Relaxed point defects in Cu2SiTe3 (Cc)

Each is one defect in a periodic cell, named by the atoms that it adds and removes. Nearby atoms may have rearranged, and its site needn't be the most stable one. Unless it was free, the lattice is the bulk crystal's, which may come from another functional.

Te in place of one Cu atom (Cu23Si12Te37, charge +3), loosely relaxed in r2SCAN:
72
Lattice="-10.8475 6.2902 0.041 -10.8475 -6.2902 0.041 2.5015 0 13.7042" pbc="T T T"
Si -3.664 -2.109 0.071
Si -10.674 -2.028 0.089
Cu -17.918 2.187 0.068
Si -17.937 -2.151 0.196
Te -12.032 0.023 0.933
Te -4.831 0.048 0.911
Te -15.536 2.069 0.944
Te -8.366 2.108 0.903
Te -12.169 -3.953 1.018
Te -15.564 -2.144 1.009
Te -8.334 -2.122 0.981
Te -12.179 3.895 1.077
Te -18.764 0.099 1.204
Cu -8.393 2.128 3.447
Cu -12.016 -4.132 3.546
Cu -8.448 -2.066 3.519
Cu -15.663 2.164 3.491
Cu -15.663 -2.074 3.556
Si -11.956 -0.059 3.604
Si -4.757 -0.065 3.568
Cu -12.05 4.202 3.591
Si -19.134 -0.084 3.77
Te -6.019 -2.083 4.347
Te -2.346 0.04 4.302
Te -9.558 0.05 4.338
Te -9.574 -4.187 4.402
Te -13.24 -2.076 4.383
Te -13.236 2.081 4.413
Te -5.986 2.101 4.362
Te -9.606 4.173 4.353
Te -16.72 0.045 4.455
Cu -13.126 -2.095 6.928
Cu -5.906 -2.082 6.884
Cu -9.622 0.046 6.881
Cu -2.436 0.018 6.853
Cu -9.54 4.192 6.89
Si -9.53 -4.153 7.025
Cu -16.815 0.011 6.995
Si -5.887 2.097 6.99
Si -13.13 2.117 7.058
Te -3.516 -2.105 7.745
Te 0.021 -0.038 7.657
Te -7.123 4.177 7.711
Te -7.107 -4.16 7.762
Te -10.723 -2.072 7.762
Te -14.377 -0.041 7.82
Te -7.172 -0.031 7.759
Te -10.731 2.134 7.802
Te -3.499 2.134 7.767
Cu -7.166 4.071 10.243
Cu -7.142 -4.163 10.298
Cu -10.789 -2.162 10.292
Cu -3.583 -2.19 10.283
Si -0.088 0.078 10.266
Cu -10.802 2.04 10.328
Cu -3.641 2.088 10.298
Si -7.078 0.077 10.394
Si -14.33 0.051 10.457
Te -19.252 -0.031 10.768
Te -12.055 -4.161 11.202
Te -8.363 -2.084 11.186
Te -11.926 -0.057 11.199
Te -4.688 -0.056 11.156
Te -8.394 2.07 11.198
Te -11.996 4.142 11.198
Te -15.615 -2.083 11.267
Te -15.611 2.065 11.268
Te -8.394 6.242 13.574
Cu -11.957 -0.066 13.739
Cu -4.756 -0.021 13.698
Cu -8.264 2.061 13.734
Cu -1.132 2.079 13.683

Te in place of one Cu atom (Cu23Si12Te37, charge +1), relaxed in r2SCAN:
72
Lattice="-10.8475 6.2902 0.041 -10.8475 -6.2902 0.041 2.5015 0 13.7042" pbc="T T T"
Si -10.711 -2.033 0.133
Cu -18.069 2.005 0.131
Si -14.495 4.076 0.174
Si -18.009 -2.081 0.253
Te -8.344 -2.148 0.943
Te -12.029 0.042 0.934
Te -4.798 0.025 0.89
Te -15.667 2.014 0.943
Te -8.335 2.09 0.907
Te -15.632 -2.098 1.013
Te -12.204 -3.834 1.101
Te -19.236 0.001 1.126
Te -12.144 3.848 1.107
Cu -8.389 2.166 3.448
Cu -8.394 -2.04 3.476
Si -4.729 -0.052 3.527
Cu -15.607 2.158 3.481
Cu -11.956 -4.116 3.616
Cu -15.645 -2.033 3.553
Si -11.94 -0.058 3.607
Cu -12.009 4.226 3.626
Si -19.097 -0.072 3.694
Te -5.972 -2.073 4.326
Te -9.532 0.058 4.328
Te -2.33 0.058 4.301
Te -5.957 2.115 4.335
Te -9.519 -4.169 4.384
Te -13.224 -2.058 4.422
Te -13.196 2.095 4.428
Te -9.571 4.21 4.385
Te -16.711 0.069 4.456
Cu -2.435 0.022 6.846
Cu -5.897 -2.033 6.859
Cu -9.621 0.047 6.876
Cu -9.54 4.216 6.918
Si -9.507 -4.164 7.004
Cu -13.112 -2.079 6.96
Cu -16.818 0.016 6.995
Si -5.863 2.101 6.96
Si -13.126 2.114 7.069
Te 0.006 -0.014 7.647
Te -7.085 -4.117 7.729
Te -7.102 4.156 7.705
Te -10.699 -2.082 7.768
Te -3.508 -2.101 7.761
Te -14.378 -0.039 7.845
Te -7.162 -0.01 7.751
Te -10.723 2.136 7.813
Te -3.487 2.135 7.777
Cu -7.067 3.966 10.233
Cu -7.1 -4.102 10.263
Cu -10.785 -2.169 10.302
Cu -3.519 -2.187 10.309
Si 0.054 0.052 10.292
Cu -10.796 2.033 10.339
Cu -3.581 2.078 10.317
Si -7.064 0.056 10.403
Si -14.331 0.061 10.483
Te -19.115 -0.07 10.594
Te -12.001 -4.196 11.215
Te -8.354 -2.092 11.203
Te -11.917 -0.064 11.209
Te -4.667 -0.057 11.166
Te -8.375 2.047 11.209
Te -11.946 4.144 11.24
Te -15.573 -2.093 11.302
Te -15.593 2.079 11.293
Te 1.752 -0.027 13.257
Cu -12.032 -4.145 13.748
Cu -4.734 -0.044 13.719
Cu -8.206 2.022 13.734
Cu -11.96 -0.052 13.753

Cu in place of one Te atom (Cu25Si12Te35, charge +1), loosely relaxed in r2SCAN:
72
Lattice="-10.8475 6.2902 0.041 -10.8475 -6.2902 0.041 2.5015 0 13.7042" pbc="T T T"
Cu -14.39 -4.183 0.078
Cu -14.494 -0.093 0.059
Cu -18.002 2.032 0.079
Si -10.769 -2.152 0.166
Si -14.402 4.149 0.175
Te -11.987 -4.215 0.904
Te -15.73 -2.188 0.902
Te -19.24 -0.081 0.907
Te -4.808 0.06 0.922
Te -15.596 2.067 0.927
Te -8.387 -2.186 0.971
Te -12.044 -0.001 0.983
Te -11.989 4.178 0.954
Cu -12.042 -4.127 3.446
Cu -15.689 -2.027 3.428
Cu -8.439 -2.15 3.508
Si -19.182 -0.093 3.542
Cu -15.637 2.163 3.475
Cu -12.107 4.237 3.48
Si -12 -0.057 3.633
Si -4.772 -0.079 3.568
Cu -8.417 2.114 4
Te -9.617 -4.249 4.347
Te -13.277 -2.084 4.345
Te -9.579 -0.041 4.334
Te -16.794 0.055 4.345
Te -2.362 0.061 4.291
Te -9.672 4.221 4.304
Te -6.023 -2.099 4.359
Te -13.22 2.139 4.434
Te -5.948 2.138 4.356
Cu -13.119 -2.069 6.883
Cu -5.903 -2.092 6.9
Cu -16.824 0.045 6.906
Cu -9.622 0.027 6.894
Cu -2.36 0.045 6.853
Cu -9.533 4.214 6.859
Si -9.499 -4.186 6.99
Si -5.883 2.14 7.002
Si -13.118 2.167 7.074
Te 0.077 -0.026 7.728
Te -7.117 4.216 7.706
Te -7.107 -4.161 7.786
Te -10.718 -2.112 7.756
Te -3.503 -2.039 7.79
Te -14.363 0.002 7.785
Te -7.161 -0.024 7.763
Te -10.697 2.151 7.819
Te -3.481 2.151 7.751
Cu -7.078 4.229 10.244
Cu -7.186 -4.215 10.324
Cu -10.788 -2.162 10.302
Cu -3.535 2.191 10.279
Cu -3.542 -2.079 10.365
Si -7.137 0.053 10.395
Si 0.132 0.09 10.384
Si -14.262 0.192 10.42
Cu -10.76 2.132 10.38
Te -11.994 -4.197 11.241
Te -8.363 -2.106 11.231
Te -15.511 -1.942 11.166
Te -19.158 -0.027 11.227
Te -11.861 -0.011 11.202
Te -4.725 0.13 11.198
Te -8.247 2.172 11.228
Te -15.61 2.15 11.25
Te -11.959 4.221 11.254
Cu -5.949 2.01 12.969
Cu -4.675 -0.233 13.671
Cu -8.472 2.055 13.705
Si -4.814 3.9 13.724
Cu -8.338 6.257 13.738

Cu in place of one Te atom (Cu25Si12Te35, charge -1), relaxed in r2SCAN:
72
Lattice="-10.8475 6.2902 0.041 -10.8475 -6.2902 0.041 2.5015 0 13.7042" pbc="T T T"
Cu -14.352 -4.239 0.108
Cu -14.461 -0.061 0.06
Cu -7.232 -0.111 0.077
Cu -10.771 2.066 0.065
Si -14.376 4.14 0.148
Si -7.119 4.116 0.121
Si -10.754 -2.145 0.173
Te -11.909 -4.266 0.9
Te -19.222 -0.06 0.894
Te -4.777 0.005 0.931
Te -8.343 2.049 0.901
Te -15.595 2.077 0.919
Te -15.578 -2.165 0.989
Te -8.362 -2.235 0.977
Te -12.018 0.016 0.958
Te -11.986 4.139 0.954
Cu -12.132 -4.104 3.401
Cu -8.385 -1.969 3.464
Si -19.367 0.188 3.525
Cu -15.651 2.117 3.478
Cu -8.397 2.16 3.46
Cu -11.99 4.206 3.503
Cu -15.661 -2.061 3.553
Si -11.966 -0.05 3.607
Si -4.717 -0.084 3.581
Te -16.883 0.047 4.3
Te -2.278 0.036 4.32
Te -9.565 4.276 4.294
Cu -9.569 -4.315 4.438
Te -13.203 -2.085 4.429
Te -5.993 -2.121 4.378
Te -9.571 0.043 4.389
Te -13.219 2.116 4.385
Te -5.97 2.088 4.371
Si -9.609 -3.984 6.706
Cu -9.555 4.26 6.837
Cu -5.903 -2.12 6.925
Cu -16.912 0.088 6.866
Cu -2.35 0.05 6.879
Cu -13.161 -2.032 6.984
Cu -9.615 0.044 6.958
Si -13.13 2.139 7.037
Si -5.895 2.134 7.02
Te -7.238 -4.122 7.738
Te -3.492 -2.069 7.739
Te 0.103 0.075 7.671
Te -7.126 4.214 7.73
Te -14.455 0.016 7.791
Te -7.141 -0.035 7.791
Te -3.496 2.135 7.792
Te -10.724 2.186 7.787
Te -10.77 -2.034 7.869
Cu -7.219 -4.226 10.279
Cu -3.561 -2.177 10.286
Si 0.127 0.079 10.307
Cu -3.557 2.018 10.338
Cu -10.797 2.071 10.325
Cu -7.152 4.092 10.278
Cu -10.777 -2.163 10.394
Si -14.349 0.064 10.448
Si -7.113 0.052 10.441
Te -15.566 -2.135 11.227
Te -19.166 -0.067 11.17
Te -4.706 -0.078 11.208
Te -11.94 -0.026 11.204
Te -15.638 2.076 11.216
Te -8.383 2.073 11.226
Te -11.97 4.198 11.209
Te -11.985 -4.228 11.265
Te -8.352 -2.126 11.254
Cu -15.496 2.017 13.747
Cu -8.312 6.173 13.673

Cu in place of one Te atom (Cu25Si12Te35, charge -3), relaxed in r2SCAN:
72
Lattice="-10.8475 6.2902 0.041 -10.8475 -6.2902 0.041 2.5015 0 13.7042" pbc="T T T"
Cu -7.246 -0.115 0.049
Si -10.755 -2.144 0.144
Cu -14.479 -0.063 0.054
Cu -18.028 2.033 0.077
Cu -3.511 1.984 0.073
Cu -10.785 2.059 0.064
Si -7.129 4.127 0.12
Si -14.427 4.089 0.22
Te -11.908 -4.25 0.917
Te -19.233 -0.072 0.939
Te -12.036 0.006 0.949
Te -8.345 2.046 0.878
Te -15.579 -2.195 0.966
Te -8.392 -2.197 1.006
Te -4.795 -0.046 0.987
Te -15.632 2.028 1.01
Te -12.011 4.117 0.98
Cu -11.952 -3.987 3.429
Cu -8.336 2.143 3.429
Cu -15.646 -2.064 3.527
Cu -11.987 4.224 3.538
Cu -8.633 -2.114 3.566
Si -12 0.026 3.598
Si -19.385 0.126 3.612
Cu -15.733 2.121 3.572
Si -4.669 -0.146 3.666
Cu -9.464 -4.258 4.321
Te -6.195 -2.128 4.344
Te -9.603 0.102 4.342
Te -2.145 0.14 4.303
Te -9.549 4.19 4.315
Te -13.206 -2.03 4.406
Te -16.892 -0.005 4.352
Te -5.942 2.088 4.355
Te -13.284 2.178 4.412
Si -9.517 -3.965 6.543
Cu -5.905 -2.116 6.874
Cu -16.885 0.088 6.909
Cu -9.633 0.086 6.918
Cu -2.256 0.085 6.852
Cu -9.548 4.316 6.862
Cu -13.114 -2.027 6.964
Si -5.888 2.143 6.98
Si -13.135 2.18 7.052
Te -7.21 -4.11 7.741
Te -3.488 -2.01 7.719
Te -7.146 -0.011 7.735
Te 0.187 0.179 7.66
Te -7.114 4.207 7.749
Te -10.708 -2.051 7.801
Te -14.426 0.017 7.802
Te -3.48 2.146 7.761
Te -10.726 2.222 7.8
Cu -7.233 -4.248 10.281
Cu -10.795 -2.21 10.333
Cu -3.562 -2.189 10.273
Si 0.1 -0.019 10.268
Cu -3.52 2.015 10.309
Cu -10.819 2.08 10.345
Cu -7.15 4.096 10.294
Si -7.119 0.044 10.402
Si -14.348 0.057 10.453
Te -15.555 -2.148 11.222
Te -8.359 -2.121 11.208
Te -19.187 -0.081 11.197
Te -11.937 -0.057 11.195
Te -4.709 -0.075 11.176
Te -15.64 2.067 11.233
Te -8.388 2.065 11.219
Te -11.954 -4.285 11.265
Te -11.99 4.184 11.302
Cu -8.335 6.165 13.705

Cu in place of one Te atom (Cu25Si12Te35, charge -2, atomic moments summing to 0.5 μB), relaxed in r2SCAN:
72
Lattice="-10.8475 6.2902 0.041 -10.8475 -6.2902 0.041 2.5015 0 13.7042" pbc="T T T"
Cu -3.518 2.015 0.048
Cu -14.47 -0.069 0.055
Cu -7.247 -0.127 0.063
Cu -10.781 2.06 0.066
Si -7.125 4.116 0.121
Si -10.751 -2.15 0.168
Si -14.409 4.095 0.19
Te -11.919 -4.264 0.899
Te -19.229 -0.068 0.904
Te -4.791 -0.023 0.949
Te -8.346 2.04 0.891
Te -15.58 -2.186 0.98
Te -8.377 -2.227 1.02
Te -12.028 0.008 0.958
Te -15.614 2.036 0.98
Te -12.003 4.124 0.969
Cu -12.071 -4.077 3.405
Cu -8.381 2.151 3.447
Cu -15.663 -2.046 3.544
Cu -15.673 2.111 3.535
Cu -11.992 4.207 3.52
Cu -8.516 -2.087 3.556
Si -4.708 -0.093 3.6
Si -11.972 -0.032 3.61
Si -19.39 0.15 3.552
Cu -9.518 -4.266 4.339
Te -16.904 0.032 4.334
Te -2.249 0.062 4.316
Te -9.564 4.232 4.308
Te -13.208 -2.073 4.417
Te -6.053 -2.11 4.367
Te -9.577 0.063 4.368
Te -13.235 2.13 4.403
Te -5.963 2.096 4.363
Si -9.542 -3.925 6.579
Cu -5.891 -2.103 6.916
Cu -16.898 0.093 6.898
Cu -9.628 0.083 6.935
Cu -2.271 0.075 6.874
Cu -9.555 4.311 6.852
Cu -13.127 -2.03 6.973
Si -5.889 2.145 7.011
Si -13.125 2.159 7.053
Te 0.183 0.182 7.635
Te -7.221 -4.101 7.729
Te -3.471 -2.03 7.734
Te -7.124 4.218 7.742
Te -10.73 -2.028 7.828
Te -14.436 0.014 7.799
Te -7.147 -0.019 7.775
Te -3.48 2.139 7.777
Te -10.718 2.222 7.798
Cu -7.229 -4.236 10.274
Cu -3.559 -2.189 10.282
Si 0.108 0.012 10.259
Cu -3.541 2.017 10.324
Cu -10.811 2.083 10.34
Cu -7.154 4.096 10.289
Cu -10.796 -2.19 10.354
Si -7.116 0.049 10.434
Si -14.347 0.061 10.453
Te -11.966 -4.268 11.246
Te -15.564 -2.141 11.226
Te -8.365 -2.131 11.242
Te -19.184 -0.072 11.177
Te -4.703 -0.079 11.193
Te -11.935 -0.041 11.198
Te -15.642 2.069 11.225
Te -8.388 2.071 11.225
Te -11.984 4.194 11.278
Cu -8.329 6.164 13.682
Cu -15.507 2.026 13.766

Cu in place of one Si atom (Cu25Si11Te36, charge -3), loosely relaxed in r2SCAN:
72
Lattice="-10.8475 6.2902 0.041 -10.8475 -6.2902 0.041 2.5015 0 13.7042" pbc="T T T"
Cu -10.808 2.028 0.04
Cu -14.372 -4.207 0.099
Cu -7.259 -0.042 0.063
Cu -18.03 2.07 0.108
Si -10.809 -2.057 0.166
Si -7.156 4.122 0.151
Si -14.398 4.152 0.187
Te -11.955 -4.19 0.927
Te -4.806 0.034 0.942
Te -15.602 2.073 0.927
Te -8.398 2.077 0.948
Te -11.995 4.133 0.947
Te -15.607 -2.134 0.992
Te -8.399 -2.148 0.961
Te -19.266 -0.004 0.977
Te -12.042 -0.001 0.964
Cu -12.107 -4.089 3.505
Cu -15.626 -2.087 3.541
Cu -8.424 -2.006 3.524
Cu -11.939 -0.016 3.549
Cu -8.372 2.108 3.512
Cu -15.6 2.18 3.499
Cu -12.065 4.202 3.503
Si -4.726 -0.063 3.593
Si -19.235 -0.047 3.636
Te -9.636 -4.117 4.348
Te -5.99 -2.084 4.342
Te -13.245 -2.016 4.34
Te -16.8 0.05 4.315
Te -2.319 0.041 4.301
Te -9.629 4.185 4.338
Te -9.558 0.066 4.356
Te -13.195 2.073 4.366
Te -5.962 2.123 4.376
Cu -13.144 -2.118 6.839
Cu -5.907 -2.068 6.891
Cu -16.827 0.015 6.882
Cu -9.621 0.047 6.871
Cu -2.374 0.034 6.86
Si -13.16 2.165 6.889
Cu -9.535 4.201 6.881
Si -9.519 -4.143 6.979
Si -5.887 2.101 6.988
Te -14.364 -0.023 7.722
Te 0.081 -0.017 7.724
Te -7.106 4.185 7.732
Te -7.112 -4.171 7.76
Te -10.745 -2.085 7.764
Te -3.504 -2.08 7.765
Te -7.185 -0.025 7.781
Te -10.771 2.146 7.777
Te -3.499 2.133 7.788
Cu -7.194 -4.236 10.307
Cu -10.788 -2.168 10.309
Cu -3.568 -2.182 10.303
Cu -10.798 2.054 10.312
Cu -3.583 2.056 10.322
Cu -7.155 4.102 10.281
Si -7.098 0.047 10.42
Si -14.355 0.064 10.378
Si 0.109 0.054 10.389
Te -15.583 -2.091 11.232
Te -8.346 -2.112 11.207
Te -19.169 -0.065 11.21
Te -4.696 -0.057 11.206
Te -11.956 -0.049 11.181
Te -8.373 2.071 11.202
Te -11.976 4.168 11.241
Te -11.999 -4.214 11.251
Te -15.625 2.061 11.259
Cu -11.94 -0.058 13.733
Cu -8.371 6.242 13.732

Cu in place of one Si atom (Cu25Si11Te36, charge -2, atomic moments summing to 0.8 μB), loosely relaxed in r2SCAN:
72
Lattice="-10.8475 6.2902 0.041 -10.8475 -6.2902 0.041 2.5015 0 13.7042" pbc="T T T"
Cu -14.37 -4.206 0.088
Cu -7.256 -0.045 0.056
Cu -18.026 2.076 0.103
Si -10.813 -2.066 0.161
Si -7.148 4.137 0.15
Si -14.392 4.157 0.179
Te -11.959 -4.195 0.925
Te -12.036 0.012 0.937
Te -4.802 0.036 0.924
Te -15.6 2.082 0.93
Te -8.384 2.084 0.931
Te -11.991 4.137 0.945
Te -15.597 -2.133 0.978
Te -8.401 -2.144 0.957
Te -19.26 0.007 0.974
Cu -12.086 -4.102 3.502
Cu -15.609 -2.096 3.53
Cu -8.45 -2.022 3.521
Cu -12.002 0.005 3.524
Cu -8.396 2.106 3.504
Cu -15.599 2.185 3.497
Cu -12.05 4.228 3.495
Si -19.206 -0.056 3.625
Si -4.732 -0.065 3.572
Te -6.01 -2.086 4.346
Te -16.772 0.046 4.325
Te -2.33 0.044 4.304
Te -9.618 4.197 4.345
Te -9.623 -4.154 4.355
Te -13.209 -2.038 4.367
Te -9.586 0.048 4.355
Te -13.183 2.116 4.377
Te -5.971 2.118 4.358
Cu -13.142 -2.124 6.864
Cu -5.911 -2.079 6.891
Cu -16.824 0.014 6.887
Cu -9.612 0.045 6.872
Cu -2.379 0.03 6.864
Si -13.156 2.161 6.919
Cu -9.534 4.203 6.887
Si -9.52 -4.156 6.994
Si -5.896 2.105 6.999
Te -14.369 -0.027 7.744
Te 0.07 -0.025 7.734
Te -7.11 4.19 7.734
Te -7.113 -4.176 7.762
Te -10.741 -2.09 7.766
Te -3.513 -2.081 7.766
Te -7.181 -0.034 7.785
Te -10.763 2.145 7.78
Te -3.507 2.126 7.791
Cu -7.199 -4.24 10.307
Cu -10.79 -2.168 10.311
Cu -3.572 -2.181 10.305
Cu -10.798 2.056 10.315
Cu -3.584 2.053 10.326
Cu -7.154 4.105 10.281
Si -7.106 0.049 10.43
Si -14.352 0.068 10.397
Si 0.108 0.055 10.396
Te -12.001 -4.211 11.244
Te -15.584 -2.096 11.236
Te -8.351 -2.119 11.209
Te -19.17 -0.067 11.21
Te -4.7 -0.057 11.201
Te -11.952 -0.047 11.179
Te -8.375 2.079 11.197
Te -11.981 4.169 11.242
Te -15.63 2.065 11.256
Cu -11.949 -0.046 13.73
Cu -8.295 2.046 13.734
Cu -8.369 6.244 13.731

Si in place of one Te atom (Cu24Si13Te35, charge -2), relaxed in r2SCAN:
72
Lattice="-10.8475 6.2902 0.041 -10.8475 -6.2902 0.041 2.5015 0 13.7042" pbc="T T T"
Cu -7.241 -0.056 0.035
Cu -10.871 6.259 0.044
Cu -14.377 -4.21 0.075
Cu -18.017 2.085 0.101
Cu -10.788 2.088 0.065
Si -18.023 -2.081 0.219
Si -10.756 -2.136 0.158
Si -14.389 4.159 0.173
Te -11.977 -4.183 0.946
Te -12.025 0.028 0.946
Te -4.791 0.026 0.936
Te -15.591 2.081 0.934
Te -8.357 2.098 0.893
Te -15.61 -2.134 0.96
Te -8.379 -2.135 0.993
Te -19.277 0.053 1.035
Te -11.996 4.159 0.977
Cu -11.783 -4.11 3.541
Cu -15.677 -2.057 3.506
Cu -15.681 2.155 3.502
Cu -8.398 2.177 3.454
Cu -12.024 4.247 3.538
Cu -8.615 -2.26 3.586
Si -11.976 -0.053 3.602
Si -4.719 -0.117 3.605
Si -19.312 0.163 3.749
Si -9.635 -4.182 4.33
Te -13.228 -2.094 4.338
Te -6.105 -2.098 4.326
Te -9.559 0.042 4.302
Te -2.276 0.119 4.29
Te -5.97 2.09 4.347
Te -9.581 4.246 4.341
Te -16.825 0.039 4.358
Te -13.231 2.133 4.391
Si -9.47 -4.169 6.668
Cu -2.346 0.046 6.849
Cu -13.111 -2.081 6.887
Cu -5.905 -2.124 6.866
Cu -16.831 0.035 6.917
Cu -9.623 0.019 6.869
Cu -9.537 4.227 6.885
Si -13.123 2.127 7.027
Si -5.896 2.116 6.986
Te -10.688 -2.152 7.701
Te -3.49 -2.079 7.726
Te 0.103 0.024 7.713
Te -7.107 4.192 7.75
Te -7.144 -4.17 7.764
Te -14.38 -0.037 7.794
Te -7.154 -0.041 7.755
Te -10.72 2.135 7.784
Te -3.496 2.142 7.768
Cu -10.795 -2.2 10.248
Cu -7.219 -4.239 10.302
Cu -3.57 -2.191 10.278
Si 0.121 0.053 10.342
Cu -10.798 2.059 10.326
Cu -3.578 2.062 10.311
Cu -7.15 4.107 10.299
Si -7.113 0.044 10.414
Si -14.336 0.066 10.448
Te -11.996 -4.227 11.233
Te -8.374 -2.117 11.215
Te -19.173 -0.066 11.227
Te -11.92 -0.069 11.176
Te -4.701 -0.059 11.171
Te -8.379 2.07 11.219
Te -11.977 4.182 11.235
Te -15.579 -2.096 11.267
Te -15.631 2.068 11.254
Cu -11.955 -0.047 13.738

Si in place of one Te atom (Cu24Si13Te35, charge -1, atomic moments summing to 0.6 μB), relaxed in r2SCAN:
72
Lattice="-10.8475 6.2902 0.041 -10.8475 -6.2902 0.041 2.5015 0 13.7042" pbc="T T T"
Cu -7.24 -0.046 0.039
Cu -14.375 -4.211 0.079
Si -10.749 -2.116 0.145
Cu -18.013 2.086 0.089
Cu -10.787 2.092 0.057
Si -18.015 -2.093 0.22
Si -14.384 4.157 0.165
Te -11.954 -4.182 0.93
Te -12.026 0.036 0.936
Te -4.785 0.028 0.93
Te -15.59 2.082 0.922
Te -8.361 2.096 0.896
Te -15.602 -2.133 0.97
Te -8.373 -2.138 0.978
Te -19.272 0.049 1.011
Te -11.994 4.161 0.967
Cu -11.778 -4.072 3.509
Cu -15.687 -2.05 3.518
Cu -15.672 2.157 3.486
Cu -8.395 2.179 3.452
Cu -12.029 4.235 3.526
Cu -8.624 -2.24 3.565
Si -4.723 -0.084 3.585
Si -11.972 -0.045 3.587
Si -19.326 0.116 3.711
Si -9.59 -4.182 4.349
Te -6.084 -2.101 4.334
Te -9.557 0.049 4.308
Te -2.259 0.105 4.297
Te -9.599 4.232 4.347
Te -13.219 -2.084 4.359
Te -16.84 0.063 4.356
Te -13.234 2.127 4.381
Te -5.973 2.098 4.368
Si -9.506 -4.195 6.733
Cu -13.117 -2.084 6.905
Cu -5.906 -2.125 6.874
Cu -16.835 0.032 6.912
Cu -9.621 0.007 6.875
Cu -2.349 0.042 6.852
Cu -9.538 4.209 6.888
Si -13.129 2.122 7.026
Si -5.895 2.115 7.009
Te -10.699 -2.149 7.725
Te -3.495 -2.081 7.726
Te 0.092 -0.009 7.723
Te -7.153 -4.172 7.751
Te -14.391 -0.036 7.795
Te -7.156 -0.046 7.768
Te -10.725 2.123 7.781
Te -3.493 2.136 7.777
Te -7.112 4.191 7.75
Cu -7.221 -4.236 10.294
Cu -10.798 -2.19 10.269
Cu -3.568 -2.189 10.279
Cu -10.797 2.059 10.321
Cu -3.583 2.059 10.322
Cu -7.147 4.104 10.299
Si -7.112 0.052 10.422
Si 0.124 0.063 10.36
Si -14.34 0.067 10.451
Te -11.997 -4.219 11.24
Te -8.371 -2.115 11.211
Te -19.166 -0.067 11.217
Te -11.925 -0.06 11.178
Te -4.701 -0.064 11.176
Te -15.637 2.071 11.243
Te -8.382 2.075 11.215
Te -11.974 4.184 11.224
Te -15.578 -2.098 11.274
Cu -11.957 -0.048 13.735
Cu -8.364 6.252 13.734

Si in place of one Cu atom (Cu23Si13Te36, charge +3), relaxed in r2SCAN:
72
Lattice="-10.8475 6.2902 0.041 -10.8475 -6.2902 0.041 2.5015 0 13.7042" pbc="T T T"
Si -10.685 -2.179 0.071
Si -18.008 -2.011 0.111
Cu -18.001 2.089 0.083
Si -14.472 4.145 0.119
Te -11.996 -4.162 0.91
Te -4.809 0.062 0.907
Te -8.335 2.082 0.901
Te -15.634 -2.137 0.967
Te -8.346 -2.137 0.971
Te -12.046 -0.018 0.955
Te -19.279 0.073 0.988
Te -15.604 2.077 0.957
Te -12.017 4.192 1.024
Cu -12.032 -4.125 3.459
Cu -8.454 -2.073 3.51
Cu -15.679 -2.031 3.503
Cu -15.675 2.176 3.504
Cu -8.401 2.156 3.467
Si -4.756 -0.064 3.555
Si -19.2 -0.047 3.645
Cu -12.029 4.187 3.581
Si -11.963 -0.028 3.717
Te -2.328 0.044 4.26
Te -9.542 0.052 4.349
Te -5.97 2.129 4.34
Te -9.618 -4.186 4.383
Te -13.244 -2.077 4.352
Te -6.03 -2.067 4.357
Te -16.796 0.06 4.381
Te -9.605 4.205 4.37
Te -13.252 2.111 4.452
Cu -2.361 0.036 6.829
Cu -13.131 -2.081 6.9
Cu -5.907 -2.095 6.896
Cu -16.84 0.017 6.937
Cu -9.62 0.028 6.902
Cu -9.536 4.205 6.911
Si -9.502 -4.177 7.017
Si -5.901 2.122 6.992
Si -13.141 2.132 7.085
Te -10.727 -2.1 7.742
Te -3.496 -2.062 7.742
Te 0.069 -0.029 7.735
Te -3.492 2.134 7.728
Te -7.105 -4.166 7.785
Te -14.392 -0.037 7.803
Te -7.17 -0.035 7.77
Te -10.72 2.132 7.803
Te -7.127 4.188 7.764
Cu -7.189 -4.248 10.313
Cu -10.804 -2.185 10.273
Cu -3.569 -2.2 10.277
Cu -3.545 2.043 10.263
Cu -10.843 2.054 10.341
Cu -7.128 4.17 10.311
Si -7.052 -0.026 10.403
Si -14.342 0.089 10.435
Si 0.115 0.068 10.377
Te -8.38 2.104 11.134
Te -11.996 -4.21 11.222
Te -15.557 -2.118 11.202
Te -8.374 -2.139 11.171
Te -11.932 -0.075 11.182
Te -19.176 -0.043 11.237
Te -4.662 -0.05 11.153
Te -11.985 4.18 11.215
Te -15.629 2.078 11.257
Cu -4.749 -0.072 13.694
Cu -11.99 -0.024 13.724
Si -8.28 2.112 13.719
Cu -8.373 6.257 13.74
Cu -11.897 -4.191 13.752
